Relaxed structures: I41/amd YSi2(001) on Fm-3m HoS(100)

1 cell of YSi2(001) on 1 of HoS(100), with [100] along [011]; the film is strained by −2.4% and −2.4% in the plane and +3.2% along its normal. The learned potential PET-MAD placed the film on the substrate, for up to three pairs of terminations. DFT then relaxed up to 6 Å on each side of the interface, with the rest of the substrate held and the rest of the film rigid, and the same atoms of each slab alone.

The interface (5 Ho, 5 S, 8 Si and 4 Y atoms), relaxed in r2SCAN+rVV10:
22
Lattice="3.8588 0 0 0 3.8588 0 0 0 40.32" pbc="T T F"
S 1.929 1.932 6.532
Ho 0 0.002 6.847
Ho 1.929 1.929 9.409
S 3.858 0.001 9.481
Ho 0 0 12.198
S 1.929 1.929 12.198
Ho 1.927 1.929 14.886
S 3.857 3.858 15.018
S 1.926 1.927 17.555
Ho 3.855 3.856 18.235
Si 3.853 1.926 20.413
Y 1.924 3.855 21.752
Si 3.853 1.926 22.746
Si 1.923 1.925 24.084
Y 3.853 3.855 25.341
Si 1.922 1.925 26.518
Si 1.927 3.856 27.846
Y 3.855 1.927 28.984
Si 1.923 3.856 30.189
Si 3.851 3.856 31.492
Y 1.921 1.924 32.666
Si 3.847 3.852 33.797

The strained slab of I41/amd YSi2(001) alone (8 Si and 4 Y atoms), relaxed in r2SCAN+rVV10:
12
Lattice="3.8588 0 0 0 3.8588 0 0 0 26.88" pbc="T T F"
Si 3.844 1.919 6.742
Y 1.914 3.848 7.859
Si 3.844 1.919 9.031
Si 1.915 1.919 10.366
Y 3.845 3.849 11.595
Si 1.915 1.919 12.772
Si 1.92 3.85 14.1
Y 3.848 1.922 15.238
Si 1.916 3.851 16.443
Si 3.844 3.85 17.747
Y 1.914 1.919 18.921
Si 3.84 3.846 20.051
